Relaxed structures from a DFT study of the aqueous equilibrium [TaO(OH)3(H2O)2] + H2NSO3⁻ + H⁺ ⇌ [Ta(H2NSO3)(OH)4(H2O)] + H2O; ligand, in any protonation state: sulfamate

They can include metastable forms and fragments. Learned potentials proposed many of the starting structures.

A dissolved species (8 H, 1 N, 8 O, 1 S and 1 Ta atoms, singlet), relaxed in B3LYP-D4 in a continuum of water:
19
pbc="F F F"
Ta 1.202 0.024 0.537
O -0.835 -0.811 0.189
S -1.551 -1.211 -1.063
N -1.828 0.253 -1.808
O -0.681 -1.938 -1.969
O -2.802 -1.858 -0.731
H -2.575 0.772 -1.337
H -2.071 0.119 -2.794
O 2.892 0.831 0.878
O 0.911 -0.8 2.259
O 0.713 1.121 -0.963
O 1.833 -1.511 -0.429
O 0.024 1.636 1.573
H 3.46 0.732 1.658
H 0.131 -0.823 2.831
H 1.291 -1.921 -1.128
H -0.169 1.11 -1.402
H 0.088 1.758 2.535
H -0.033 2.517 1.166

A dissolved species (6 H, 1 N, 7 O, 1 S and 1 Ta atoms, singlet), relaxed in B3LYP-D4 in a continuum of water:
16
pbc="F F F"
Ta 0.545 0.392 -0.792
O -1.516 -2.225 1.402
S -1.669 -0.902 0.854
N -0.33 0.037 1.398
O -1.353 -0.842 -0.608
O -2.867 -0.18 1.194
H -0.646 0.88 1.891
H 0.269 -0.506 2.03
O -0.612 1.905 -0.671
O 1.438 -1.232 -0.35
O 0.479 0.193 -2.69
O 2.089 1.483 -0.434
H -1.201 2.41 -0.094
H 1.619 -1.893 0.331
H 0.794 -0.594 -3.164
H 2.958 1.073 -0.297

A dissolved species (8 H, 1 N, 8 O, 1 S and 1 Ta atoms, singlet), relaxed in B3LYP-D4 in a continuum of water:
19
pbc="F F F"
Ta 0.659 -0.994 -0.943
O -0.563 1.029 -0.645
S -1.601 1.427 0.31
N -0.72 1.211 1.847
O -2.686 0.488 0.435
O -1.928 2.822 0.271
H -0.089 0.338 1.721
H -1.375 1.09 2.634
O 0.86 -0.773 1.083
O 1.659 -2.615 -1.129
O 0.274 -0.747 -2.839
O -1.085 -1.727 -0.548
O 2.102 0.322 -1.063
H -0.118 2.025 2.038
H 1.919 -3.166 -0.374
H -1.894 -1.317 -0.2
H 2.162 1.138 -0.546
H 1.732 -0.456 1.367
H 0.692 -0.094 -3.417

A dissolved species (8 H, 1 N, 8 O, 1 S and 1 Ta atoms, singlet), relaxed in B3LYP-D4 in a continuum of water:
19
pbc="F F F"
Ta -0.351 0.829 1.036
O -0.595 -1.175 0.218
S -0.114 -1.95 -0.973
N -0.983 -1.312 -2.209
O -0.48 -3.343 -0.892
O 1.321 -1.709 -1.146
H -0.816 -0.305 -2.298
H -0.793 -1.797 -3.09
O -0.111 1.366 -0.807
O -2.237 1.1 1.123
O 0.323 2.486 1.749
O 1.815 0.155 0.758
O -0.138 -0.088 2.707
H 1.887 -0.524 0.042
H 0.663 1.398 -1.387
H -2.797 1.477 0.426
H 0.495 3.249 1.176
H 2.419 0.875 0.509
H 0.493 -0.733 3.057

A dissolved species with 12 outer waters (32 H, 1 N, 20 O, 1 S and 1 Ta atoms, singlet), relaxed in B3LYP-D4 in a continuum of water:
55
pbc="F F F"
Ta 1.749 0.116 -0.192
O -0.404 -0.523 -0.494
S -1.145 -0.986 -1.708
N -1.203 0.362 -2.647
O -0.39 -1.974 -2.461
O -2.483 -1.414 -1.317
H -1.781 1.094 -2.192
H -1.563 0.133 -3.59
O 3.49 0.707 0.148
O 1.399 -0.761 1.54
O 1.355 1.181 -1.786
O 2.172 -1.491 -1.162
O 0.785 1.762 0.811
H 3.888 1.164 0.96
H 0.487 -0.822 1.914
H 1.528 -1.944 -1.739
H 0.506 1.06 -2.276
H 0.43 1.725 1.745
H 0.376 2.55 0.349
O -0.215 1.568 3.268
H -0.855 2.253 3.516
H -0.74 0.754 3.084
O 1.685 3.842 -2.267
H 1.716 2.864 -2.122
H 2.531 4.177 -1.93
O -2.094 -3.295 2.549
H -1.853 -3.696 3.398
H -1.491 -3.715 1.883
O 2.424 0.565 3.755
H 2.183 -0.01 2.991
H 1.61 1.095 3.865
O 2.047 -3.431 1.595
H 1.888 -2.455 1.602
H 2.151 -3.674 2.527
O -0.29 3.837 -0.429
H 0.407 4.014 -1.115
H -0.366 4.644 0.102
O 4.374 1.811 2.334
H 3.67 1.46 2.944
H 4.254 2.773 2.328
O -2.581 2.451 -1.179
H -2.939 2.078 -0.36
H -1.802 2.981 -0.895
O -2.439 -0.562 -5.165
H -3.112 -1.098 -4.682
H -2.948 0.126 -5.621
O -1.265 -0.73 2.249
H -1.373 -0.603 1.289
H -1.598 -1.646 2.432
O -0.395 -4.227 0.639
H -0.383 -5.183 0.484
H 0.511 -4.005 0.971
O -4.148 -2.023 -3.533
H -3.638 -1.901 -2.704
H -4.12 -2.977 -3.704

A dissolved species with 12 outer waters (32 H, 1 N, 20 O, 1 S and 1 Ta atoms, singlet), relaxed in B3LYP-D4 in a continuum of water:
55
pbc="F F F"
Ta 1.46 -0.669 -0.041
O -0.613 -1.428 -0.389
S -1.247 -2.152 -1.532
N -1.204 -1.046 -2.749
O -0.444 -3.278 -1.974
O -2.622 -2.487 -1.182
H -1.86 -0.264 -2.56
H -1.387 -1.491 -3.665
O 3.188 0.059 0.198
O 1.062 -1.13 1.845
O 1.216 0.031 -1.842
O 1.963 -2.464 -0.501
O 0.36 1.086 0.537
H 3.863 -0.149 0.926
H 0.56 -0.529 2.439
H 1.378 -3.079 -0.98
H 0.413 -0.203 -2.37
H -0.097 1.114 1.421
H -0.078 1.743 -0.097
O 3.463 2.837 -0.287
H 3.378 1.88 -0.084
H 3.065 3.285 0.476
O -0.911 -3.085 2.304
H -0.664 -3.532 3.128
H -0.149 -2.499 2.096
O -3.835 -0.415 0.244
H -4.804 -0.461 0.248
H -3.54 -1.209 -0.255
O -2.711 -0.982 2.738
H -2.162 -1.785 2.582
H -3.142 -0.79 1.873
O 4.873 -0.578 2.081
H 4.31 -1.211 2.6
H 5.054 0.16 2.683
O 3.122 -2.319 3.213
H 2.327 -1.928 2.773
H 2.959 -2.226 4.164
O 1.691 2.693 -2.455
H 2.33 2.899 -1.735
H 1.583 1.718 -2.363
O -0.669 0.716 2.934
H -1.499 0.158 2.931
H -0.702 1.293 3.711
O -2.851 1.212 -1.895
H -3.211 0.801 -1.082
H -2.118 1.797 -1.6
O -1.64 -2.401 -5.305
H -2.319 -3.09 -5.222
H -1.984 -1.81 -5.994
O -0.687 2.792 -1.11
H -0.86 3.661 -0.674
H 0.114 2.915 -1.68
O -1.173 5.21 0.108
H -2.028 5.23 0.567
H -0.522 5.401 0.803
